Relaxed structures: Fr4AuBr3

One point defect at a time was put into Fr4AuBr3: Br vacancy (site 2 of 2); Au vacancy; Br-on-Au antisite. The perfect cell has 32 atoms. Its lattice was held, and the atoms relaxed.

Fr4AuBr3 (Cmmm), relaxed in r2SCAN+rVV10:
{"group": "Cmmm", "cell": {"a": 10.387, "b": 14.666, "c": 5.182}, "sites": [["Au", "2c", 0, 0.5, 0.5], ["Br", "2d", 0, 0, 0.5], ["Br", "4e", 0.25, 0.25, 0], ["Fr", "4g", 0.2478, 0.5, 0], ["Fr", "4j", 0, 0.2516, 0.5]]}

A neutral Br vacancy (site 2 of 2) in Fr4AuBr3 (Cmmm), 32-atom cell, spin-polarized, relaxed in HSE06:
{"group": "C2/m", "cell": {"a": 18.398, "b": 21.23, "c": 10.631, "beta": 125.3}, "sites": [["Au", "8j", 0.2492, 0.3752, 0.4984], ["Br", "2a", 0, 0, 0], ["Br", "2c", 0, 0, 0.5], ["Br", "2d", 0, 0.5, 0.5], ["Br", "4g", 0, 0.2503, 0], ["Br", "4h", 0, 0.2491, 0.5], ["Br", "8j", 0.2496, 0.125, 0.0007], ["Fr", "4i", 0.2465, 0, 0.7505], ["Fr", "4i", 0.25, 0, 0.2508], ["Fr", "8j", 0.0002, 0.125, 0.2492], ["Fr", "8j", 0.0014, 0.3735, 0.7485], ["Fr", "8j", 0.2495, 0.2503, 0.2488]]}

A neutral Br vacancy (site 2 of 2) in Fr4AuBr3 (Cmmm), 32-atom cell, spin-polarized, relaxed in PBEsol:
{"group": "C2/m", "cell": {"a": 17.885, "b": 20.634, "c": 10.337, "beta": 125.31}, "sites": [["Au", "8j", 0.2492, 0.3753, 0.5001], ["Br", "2a", 0, 0, 0], ["Br", "2b", 0, 0.5, 0], ["Br", "2c", 0, 0, 0.5], ["Br", "4g", 0, 0.2502, 0], ["Br", "4h", 0, 0.2508, 0.5], ["Br", "8j", 0.2496, 0.3753, 0.9998], ["Fr", "4i", 0.2471, 0, 0.2478], ["Fr", "4i", 0.2496, 0, 0.745], ["Fr", "8j", 0.0011, 0.374, 0.2489], ["Fr", "8j", 0.0021, 0.1251, 0.2529], ["Fr", "8j", 0.2497, 0.2501, 0.7465]]}

A neutral Br vacancy (site 2 of 2) in Fr4AuBr3 (Cmmm), 32-atom cell, spin-polarized, relaxed in r2SCAN:
{"group": "C2/m", "cell": {"a": 18.247, "b": 21.045, "c": 10.545, "beta": 125.31}, "sites": [["Au", "8j", 0.2496, 0.3751, 0.5001], ["Br", "2a", 0, 0, 0], ["Br", "2b", 0, 0.5, 0], ["Br", "2c", 0, 0, 0.5], ["Br", "4g", 0, 0.2499, 0], ["Br", "4h", 0, 0.2502, 0.5], ["Br", "8j", 0.2499, 0.125, 0.9993], ["Fr", "4i", 0.2482, 0, 0.2484], ["Fr", "4i", 0.2498, 0, 0.7468], ["Fr", "8j", 0.0006, 0.3744, 0.2493], ["Fr", "8j", 0.0015, 0.125, 0.252], ["Fr", "8j", 0.2498, 0.2502, 0.7477]]}

A neutral Br vacancy (site 2 of 2) in Fr4AuBr3 (Cmmm), 32-atom cell, spin-polarized, relaxed in r2SCAN+rVV10:
{"group": "C2/m", "cell": {"a": 17.972, "b": 20.726, "c": 10.387, "beta": 125.31}, "sites": [["Au", "8j", 0.2497, 0.3751, 0.5], ["Br", "2a", 0, 0, 0], ["Br", "2b", 0, 0.5, 0], ["Br", "2c", 0, 0, 0.5], ["Br", "4g", 0, 0.2505, 0], ["Br", "4h", 0, 0.2501, 0.5], ["Br", "8j", 0.2496, 0.125, 0.9989], ["Fr", "4i", 0.2491, 0, 0.2496], ["Fr", "4i", 0.2497, 0, 0.7461], ["Fr", "8j", 0.0008, 0.3749, 0.2506], ["Fr", "8j", 0.0019, 0.1251, 0.2521], ["Fr", "8j", 0.2499, 0.2501, 0.7473]]}

A neutral Au vacancy in Fr4AuBr3 (Cmmm), 32-atom cell, spin-polarized, relaxed in HSE06:
{"group": "Immm", "cell": {"a": 10.631, "b": 15.016, "c": 21.23}, "sites": [["Au", "2b", 0, 0.5, 0.5], ["Au", "4j", 0, 0.5, 0.2496], ["Br", "2a", 0, 0, 0], ["Br", "2c", 0, 0, 0.5], ["Br", "4i", 0, 0, 0.2492], ["Br", "16o", 0.2498, 0.2498, 0.3751], ["Fr", "4g", 0, 0.2486, 0], ["Fr", "4h", 0, 0.2498, 0.5], ["Fr", "8l", 0, 0.2503, 0.2497], ["Fr", "8m", 0.2461, 0, 0.3741], ["Fr", "8m", 0.2493, 0, 0.1249]]}

A neutral Au vacancy in Fr4AuBr3 (Cmmm), 32-atom cell, spin-polarized, relaxed in PBEsol:
{"group": "Immm", "cell": {"a": 10.337, "b": 14.595, "c": 20.634}, "sites": [["Au", "2b", 0, 0.5, 0.5], ["Au", "4j", 0, 0.5, 0.2496], ["Br", "2a", 0, 0, 0], ["Br", "2c", 0, 0, 0.5], ["Br", "4i", 0, 0, 0.2486], ["Br", "16o", 0.2496, 0.2505, 0.1247], ["Fr", "4g", 0, 0.2483, 0], ["Fr", "4h", 0, 0.2524, 0.5], ["Fr", "8l", 0, 0.2527, 0.2499], ["Fr", "8m", 0.2464, 0.5, 0.3753], ["Fr", "8m", 0.2479, 0, 0.3727]]}

A neutral Au vacancy in Fr4AuBr3 (Cmmm), 32-atom cell, spin-polarized, relaxed in r2SCAN:
{"group": "Immm", "cell": {"a": 10.545, "b": 14.891, "c": 21.045}, "sites": [["Au", "2b", 0, 0.5, 0.5], ["Au", "4j", 0, 0.5, 0.25], ["Br", "2a", 0, 0, 0], ["Br", "2c", 0, 0, 0.5], ["Br", "4i", 0, 0, 0.2489], ["Br", "16o", 0.2498, 0.25, 0.375], ["Fr", "4g", 0, 0.2495, 0], ["Fr", "4h", 0, 0.2515, 0.5], ["Fr", "8l", 0, 0.2519, 0.2498], ["Fr", "8m", 0.2476, 0.5, 0.3752], ["Fr", "8m", 0.2488, 0, 0.3736]]}

A neutral Au vacancy in Fr4AuBr3 (Cmmm), 32-atom cell, spin-polarized, relaxed in r2SCAN+rVV10:
{"group": "Immm", "cell": {"a": 10.387, "b": 14.666, "c": 20.726}, "sites": [["Au", "2b", 0, 0.5, 0.5], ["Au", "4j", 0, 0.5, 0.2503], ["Br", "2a", 0, 0, 0], ["Br", "2c", 0, 0, 0.5], ["Br", "4i", 0, 0, 0.2492], ["Br", "16o", 0.2497, 0.2501, 0.3749], ["Fr", "4g", 0, 0.2504, 0], ["Fr", "4h", 0, 0.2519, 0.5], ["Fr", "8l", 0, 0.252, 0.2498], ["Fr", "8m", 0.2472, 0.5, 0.3752], ["Fr", "8m", 0.2499, 0.5, 0.1261]]}

A neutral Br-on-Au antisite in Fr4AuBr3 (Cmmm), 32-atom cell, relaxed in HSE06:
{"group": "Immm", "cell": {"a": 10.631, "b": 15.016, "c": 21.23}, "sites": [["Au", "2b", 0, 0.5, 0.5], ["Au", "4j", 0, 0.5, 0.25], ["Br", "2a", 0, 0, 0], ["Br", "2c", 0, 0, 0.5], ["Br", "2d", 0, 0.5, 0], ["Br", "4i", 0, 0, 0.2504], ["Br", "16o", 0.25, 0.25, 0.125], ["Fr", "4g", 0, 0.2504, 0], ["Fr", "4h", 0, 0.2495, 0.5], ["Fr", "8l", 0, 0.2495, 0.25], ["Fr", "8m", 0.2486, 0, 0.125], ["Fr", "8m", 0.2496, 0, 0.3755]]}

A neutral Br-on-Au antisite in Fr4AuBr3 (Cmmm), 32-atom cell, relaxed in PBEsol:
{"group": "Immm", "cell": {"a": 10.337, "b": 14.595, "c": 20.634}, "sites": [["Au", "2b", 0, 0.5, 0.5], ["Au", "4j", 0, 0.5, 0.2501], ["Br", "2a", 0, 0, 0], ["Br", "2c", 0, 0, 0.5], ["Br", "2d", 0, 0.5, 0], ["Br", "4i", 0, 0, 0.2487], ["Br", "16o", 0.2497, 0.2501, 0.3749], ["Fr", "4g", 0, 0.2498, 0], ["Fr", "4h", 0, 0.2518, 0.5], ["Fr", "8l", 0, 0.2519, 0.2499], ["Fr", "8m", 0.2471, 0.5, 0.3752], ["Fr", "8m", 0.2489, 0.5, 0.1262]]}

A neutral Br-on-Au antisite in Fr4AuBr3 (Cmmm), 32-atom cell, relaxed in r2SCAN:
{"group": "Immm", "cell": {"a": 10.545, "b": 14.891, "c": 21.045}, "sites": [["Au", "2b", 0, 0.5, 0.5], ["Au", "4j", 0, 0.5, 0.2502], ["Br", "2a", 0, 0, 0], ["Br", "2c", 0, 0, 0.5], ["Br", "2d", 0, 0.5, 0], ["Br", "4i", 0, 0, 0.2493], ["Br", "16o", 0.2498, 0.2501, 0.3749], ["Fr", "4g", 0, 0.2501, 0], ["Fr", "4h", 0, 0.251, 0.5], ["Fr", "8l", 0, 0.2512, 0.2499], ["Fr", "8m", 0.2484, 0.5, 0.3751], ["Fr", "8m", 0.2493, 0.5, 0.1256]]}

A neutral Br-on-Au antisite in Fr4AuBr3 (Cmmm), 32-atom cell, relaxed in r2SCAN+rVV10:
{"group": "Immm", "cell": {"a": 10.387, "b": 14.666, "c": 20.726}, "sites": [["Au", "2b", 0, 0.5, 0.5], ["Au", "4j", 0, 0.5, 0.2502], ["Br", "2a", 0, 0, 0], ["Br", "2c", 0, 0, 0.5], ["Br", "2d", 0, 0.5, 0], ["Br", "4i", 0, 0, 0.2488], ["Br", "16o", 0.2497, 0.2501, 0.3749], ["Fr", "4g", 0, 0.2498, 0], ["Fr", "4h", 0, 0.2515, 0.5], ["Fr", "8l", 0, 0.2517, 0.2499], ["Fr", "8m", 0.2474, 0.5, 0.3752], ["Fr", "8m", 0.2491, 0.5, 0.1261]]}
